Relaxed structures: Fm-3m Mg2Sn(110) on Fd-3m Si(100)

4 cells of Mg2Sn(110) on 9 of Si(100), with [1-12] along [01-3]; the film is strained by +4.7% and −1.3% in the plane and −0.6% along its normal. The learned potential PET-MAD placed the film on the substrate, for up to three pairs of terminations. DFT then relaxed up to 6 Å on each side of the interface, with the rest of the substrate held and the rest of the film rigid, and the same atoms of each slab alone.

The interface (18 H, 80 Mg, 153 Si and 40 Sn atoms), relaxed in r2SCAN+rVV10:
291
Lattice="3.8403 7.6806 0 -15.3612 3.8403 0 0 0 60.48" pbc="T T F"
H -5.758 1.659 7.012
H -1.917 1.659 7.012
H -13.438 5.5 7.012
H -9.598 5.5 7.012
H -5.758 5.5 7.012
H -1.917 5.5 7.012
H 1.923 5.5 7.012
H -9.598 9.34 7.012
H -5.758 9.34 7.012
H -13.447 3.691 8.162
H -9.606 3.691 8.162
H -5.766 3.69 8.162
H -1.926 3.691 8.162
H -13.447 7.531 8.162
H -9.606 7.531 8.162
H -5.766 7.531 8.162
H -1.926 7.531 8.162
H 1.915 7.531 8.162
Si -5.761 2.223 8.386
Si -1.921 2.223 8.386
Si -13.441 6.063 8.386
Si -9.601 6.063 8.386
Si -5.761 6.063 8.386
Si -1.921 6.063 8.386
Si 1.92 6.063 8.386
Si -9.601 9.904 8.386
Si -5.761 9.904 8.386
Si -3.842 1.895 9.677
Si -0.001 1.895 9.677
Si -11.522 5.736 9.677
Si -7.682 5.736 9.677
Si -3.842 5.736 9.677
Si -0.001 5.736 9.677
Si -11.522 9.576 9.677
Si -7.682 9.576 9.677
Si -3.842 9.576 9.677
Si -11.521 3.818 11.033
Si -7.68 3.818 11.033
Si -3.84 3.818 11.033
Si 0 3.818 11.033
Si -11.521 7.658 11.033
Si -7.68 7.658 11.033
Si -3.84 7.658 11.033
Si 0 7.658 11.033
Si -11.521 11.498 11.033
Si -13.441 3.842 12.389
Si -9.601 3.842 12.389
Si -5.761 3.842 12.389
Si -1.921 3.842 12.389
Si 1.92 3.842 12.389
Si -9.601 7.683 12.389
Si -5.761 7.683 12.389
Si -1.921 7.683 12.389
Si 1.92 7.683 12.389
Si -5.76 1.92 13.744
Si -1.92 1.92 13.744
Si -13.441 5.76 13.744
Si -9.601 5.76 13.744
Si -5.76 5.76 13.744
Si -1.92 5.76 13.744
Si 1.92 5.76 13.744
Si -9.601 9.601 13.744
Si -5.76 9.601 13.744
Si -7.681 1.92 15.101
Si -3.84 1.92 15.101
Si 0 1.92 15.101
Si -11.521 5.76 15.101
Si -7.681 5.76 15.101
Si -3.84 5.76 15.101
Si 0 5.76 15.101
Si -11.521 9.601 15.101
Si -7.681 9.601 15.101
Si 0 0 16.459
Si -11.521 3.84 16.459
Si -7.681 3.84 16.459
Si -3.84 3.84 16.459
Si 0 3.84 16.459
Si -11.521 7.681 16.459
Si -7.681 7.681 16.459
Si -3.84 7.681 16.459
Si 0 7.681 16.459
Si -13.441 3.84 17.817
Si -9.601 3.84 17.817
Si -5.76 3.84 17.817
Si -1.92 3.84 17.817
Si 1.92 3.84 17.817
Si -9.601 7.681 17.817
Si -5.76 7.681 17.817
Si -1.92 7.681 17.817
Si 1.92 7.681 17.817
Si -5.76 1.92 19.175
Si -1.92 1.92 19.175
Si -13.441 5.76 19.175
Si -9.601 5.76 19.175
Si -5.76 5.76 19.175
Si -1.92 5.76 19.175
Si 1.92 5.76 19.175
Si -9.601 9.601 19.175
Si -5.76 9.601 19.175
Si -7.681 1.92 20.532
Si -3.84 1.92 20.532
Si 0 1.92 20.532
Si -11.521 5.76 20.532
Si -7.681 5.76 20.532
Si -3.84 5.76 20.532
Si 0 5.76 20.532
Si -11.521 9.601 20.532
Si -7.681 9.601 20.532
Si 0 0 21.89
Si -11.521 3.84 21.89
Si -7.681 3.84 21.89
Si -3.84 3.84 21.89
Si 0 3.84 21.89
Si -11.521 7.681 21.89
Si -7.681 7.681 21.89
Si -3.84 7.681 21.89
Si 0 7.681 21.89
Si -13.441 3.84 23.248
Si -9.601 3.84 23.248
Si -5.76 3.84 23.248
Si -1.92 3.84 23.248
Si 1.92 3.84 23.248
Si -9.601 7.681 23.248
Si -5.76 7.681 23.248
Si -1.92 7.681 23.248
Si 1.92 7.681 23.248
Si -5.76 1.92 24.606
Si -1.92 1.92 24.606
Si -13.441 5.76 24.606
Si -9.601 5.76 24.606
Si -5.76 5.76 24.606
Si -1.92 5.76 24.606
Si 1.92 5.76 24.606
Si -9.601 9.601 24.606
Si -5.76 9.601 24.606
Si -11.521 5.699 25.949
Si -7.681 5.839 25.925
Si -3.833 9.545 25.949
Si -7.684 9.7 25.946
Si -3.851 1.893 26.008
Si 0.003 1.964 25.956
Si -3.833 5.702 25.989
Si -0.007 5.81 25.996
Si -11.52 9.515 25.962
Si -7.678 3.868 27.149
Si -7.66 7.808 27.248
Si -11.524 11.491 27.194
Si -0.028 3.902 27.345
Si -11.533 7.549 27.335
Si -3.793 7.617 27.347
Si -3.861 3.784 27.396
Si -11.503 3.867 27.431
Si -0.034 7.689 27.463
Si -9.456 3.917 28.643
Si -5.896 3.925 28.623
Si -9.542 7.622 28.623
Si -5.767 7.722 28.604
Si -1.921 3.786 28.747
Si -13.537 3.894 28.665
Si -13.47 7.552 28.717
Si 2.016 7.689 28.67
Si -1.967 7.625 28.895
Si -10.284 9.556 29.732
Si 2.685 5.672 29.781
Si -6.495 2.027 29.943
Si -8.816 5.809 29.935
Si -6.378 5.875 29.906
Si -5.192 9.64 29.867
Si -14.232 5.699 30.024
Si -1.332 1.842 30.054
Si -2.181 5.619 30.209
Mg -4.398 5.731 31.657
Mg -13.046 4.002 31.82
Mg 1.358 7.16 31.865
Mg -8.699 7.788 31.852
Mg -13.455 7.229 32.032
Sn -6.737 10.098 32.028
Sn -0.49 4.856 32.085
Mg -2.717 2.752 32.161
Mg -8.246 4.604 32.199
Sn -11.358 9.416 32.161
Sn -5.623 3.095 32.255
Mg -4.023 9.083 32.42
Sn -2.653 0.735 34.443
Mg -0.559 2.937 34.385
Mg -10.63 4.2 34.418
Sn -13.272 5.449 34.41
Mg -1.011 6.204 34.443
Sn -8.542 6.378 34.446
Sn -3.794 7.138 34.396
Mg -6.415 8.455 34.44
Mg -5.908 5.098 34.472
Mg -11.179 7.509 34.486
Mg -11.574 11.116 34.527
Mg -5.411 1.591 34.577
Mg -2.97 2.304 36.806
Sn -5.625 3.494 36.807
Mg -13.079 3.725 36.807
Sn -0.825 4.454 36.807
Mg -8.279 4.685 36.807
Mg -3.478 5.645 36.807
Mg 1.322 6.605 36.807
Mg -13.531 7.104 36.806
Mg -8.731 8.064 36.806
Mg -3.93 9.024 36.806
Sn -11.386 9.254 36.807
Sn -6.585 10.214 36.807
Mg -5.398 1.805 39.175
Mg -0.598 2.765 39.175
Mg -10.651 4.224 39.175
Mg -5.85 5.184 39.175
Sn -13.306 5.414 39.175
Mg -1.05 6.144 39.175
Sn -8.505 6.374 39.175
Sn -3.705 7.334 39.175
Mg -11.159 7.565 39.175
Sn 1.095 8.294 39.175
Mg -6.358 8.525 39.175
Mg -11.611 10.944 39.175
Mg -2.97 2.304 41.543
Sn -5.625 3.494 41.543
Mg -13.079 3.725 41.544
Sn -0.825 4.454 41.543
Mg -8.279 4.685 41.544
Mg -3.478 5.645 41.544
Mg 1.322 6.605 41.544
Mg -13.531 7.104 41.543
Mg -8.731 8.064 41.543
Mg -3.93 9.024 41.543
Sn -11.386 9.254 41.543
Sn -6.585 10.214 41.543
Mg -5.398 1.805 43.912
Mg -0.598 2.765 43.912
Mg -10.651 4.224 43.911
Mg -5.85 5.184 43.911
Sn -13.306 5.414 43.911
Mg -1.05 6.144 43.911
Sn -8.505 6.374 43.911
Sn -3.705 7.334 43.911
Mg -11.159 7.565 43.912
Sn 1.095 8.294 43.911
Mg -6.358 8.525 43.912
Mg -11.611 10.944 43.911
Mg -2.97 2.304 46.28
Sn -5.625 3.494 46.28
Mg -13.079 3.725 46.28
Sn -0.825 4.454 46.28
Mg -8.279 4.685 46.28
Mg -3.478 5.645 46.28
Mg 1.322 6.605 46.28
Mg -13.531 7.104 46.28
Mg -8.731 8.064 46.28
Mg -3.93 9.024 46.28
Sn -11.386 9.254 46.28
Sn -6.585 10.214 46.28
Mg -5.398 1.805 48.649
Mg -0.598 2.765 48.649
Mg -10.651 4.224 48.648
Mg -5.85 5.184 48.648
Sn -13.306 5.414 48.648
Mg -1.05 6.144 48.648
Sn -8.505 6.374 48.648
Sn -3.705 7.334 48.648
Mg -11.159 7.565 48.649
Sn 1.095 8.294 48.648
Mg -6.358 8.525 48.649
Mg -11.611 10.944 48.648
Sn -5.627 3.494 51.035
Sn -0.826 4.454 51.035
Sn -11.387 9.255 51.035
Sn -6.587 10.215 51.035
Mg -2.966 2.256 51.056
Mg -13.08 3.773 51.054
Mg -8.28 4.733 51.054
Mg -3.48 5.693 51.054
Mg 1.321 6.653 51.054
Mg -13.527 7.057 51.056
Mg -8.726 8.017 51.056
Mg -3.926 8.977 51.056
Mg -5.4 1.641 53.209
Mg -0.6 2.601 53.209
Mg -10.646 4.392 53.205
Mg -5.846 5.352 53.205
Mg -1.045 6.312 53.205
Mg -11.161 7.401 53.209
Mg -6.36 8.361 53.209
Mg -11.606 11.112 53.205
Sn -13.304 5.417 53.504
Sn -8.504 6.377 53.504
Sn -3.704 7.337 53.504
Sn 1.097 8.297 53.504

The strained slab of Fm-3m Mg2Sn(110) alone (80 Mg and 40 Sn atoms), relaxed in r2SCAN+rVV10:
120
Lattice="3.8403 7.6806 0 -15.3612 3.8403 0 0 0 34.56" pbc="T T F"
Sn -5.635 3.493 6.504
Sn -0.834 4.453 6.504
Sn -11.395 9.254 6.504
Sn -6.595 10.214 6.504
Mg -2.976 2.468 6.803
Mg -13.091 3.557 6.799
Mg -8.291 4.517 6.799
Mg -3.49 5.477 6.799
Mg 1.31 6.437 6.799
Mg -13.537 7.268 6.803
Mg -8.736 8.228 6.803
Mg -3.936 9.188 6.803
Mg -5.411 1.849 8.953
Mg -0.61 2.809 8.953
Mg -10.657 4.173 8.951
Mg -5.857 5.133 8.951
Sn -13.318 5.41 8.973
Mg -1.056 6.093 8.951
Sn -8.518 6.37 8.973
Sn -3.717 7.331 8.973
Mg -11.171 7.61 8.953
Sn 1.083 8.291 8.973
Mg -6.371 8.57 8.953
Mg -11.617 10.894 8.951
Mg -2.981 2.3 11.359
Sn -5.636 3.49 11.359
Mg -13.089 3.721 11.36
Sn -0.835 4.45 11.359
Mg -8.289 4.681 11.36
Mg -3.489 5.641 11.36
Mg 1.312 6.601 11.36
Mg -13.541 7.1 11.359
Mg -8.741 8.06 11.359
Mg -3.941 9.02 11.359
Sn -11.396 9.25 11.359
Sn -6.596 10.21 11.359
Mg -5.409 1.801 13.728
Mg -0.609 2.761 13.728
Mg -10.661 4.22 13.727
Mg -5.861 5.18 13.727
Sn -13.316 5.41 13.727
Mg -1.061 6.14 13.727
Sn -8.516 6.37 13.727
Sn -3.716 7.33 13.727
Mg -11.169 7.561 13.728
Sn 1.085 8.29 13.727
Mg -6.369 8.521 13.728
Mg -11.621 10.94 13.727
Mg -2.981 2.3 16.096
Sn -5.636 3.49 16.096
Mg -13.089 3.721 16.096
Sn -0.835 4.45 16.096
Mg -8.289 4.681 16.096
Mg -3.489 5.641 16.096
Mg 1.312 6.601 16.096
Mg -13.541 7.1 16.096
Mg -8.741 8.06 16.096
Mg -3.941 9.02 16.096
Sn -11.396 9.25 16.096
Sn -6.596 10.21 16.096
Mg -5.409 1.801 18.465
Mg -0.609 2.761 18.465
Mg -10.661 4.22 18.464
Mg -5.861 5.18 18.464
Sn -13.316 5.41 18.464
Mg -1.061 6.14 18.464
Sn -8.516 6.37 18.464
Sn -3.716 7.33 18.464
Mg -11.169 7.561 18.465
Sn 1.085 8.29 18.464
Mg -6.369 8.521 18.465
Mg -11.621 10.94 18.464
Mg -2.981 2.3 20.832
Sn -5.636 3.49 20.832
Mg -13.089 3.721 20.833
Sn -0.835 4.45 20.832
Mg -8.289 4.681 20.833
Mg -3.489 5.641 20.833
Mg 1.312 6.601 20.833
Mg -13.541 7.1 20.832
Mg -8.741 8.06 20.832
Mg -3.941 9.02 20.832
Sn -11.396 9.25 20.832
Sn -6.596 10.21 20.832
Mg -5.409 1.801 23.201
Mg -0.609 2.761 23.201
Mg -10.661 4.22 23.201
Mg -5.861 5.18 23.201
Sn -13.316 5.41 23.201
Mg -1.061 6.14 23.201
Sn -8.516 6.37 23.201
Sn -3.716 7.33 23.201
Mg -11.169 7.561 23.201
Sn 1.085 8.29 23.201
Mg -6.369 8.521 23.201
Mg -11.621 10.94 23.201
Mg -2.977 2.253 25.609
Sn -5.637 3.49 25.588
Mg -13.091 3.769 25.606
Sn -0.837 4.45 25.588
Mg -8.291 4.729 25.606
Mg -3.49 5.689 25.606
Mg 1.31 6.649 25.606
Mg -13.537 7.053 25.609
Mg -8.737 8.013 25.609
Mg -3.937 8.973 25.609
Sn -11.398 9.251 25.588
Sn -6.597 10.211 25.588
Mg -5.411 1.637 27.762
Mg -0.61 2.597 27.762
Mg -10.657 4.388 27.757
Mg -5.856 5.348 27.757
Mg -1.056 6.308 27.757
Mg -11.171 7.397 27.762
Mg -6.371 8.357 27.762
Mg -11.617 11.108 27.757
Sn -13.315 5.413 28.056
Sn -8.514 6.373 28.056
Sn -3.714 7.333 28.056
Sn 1.086 8.293 28.056
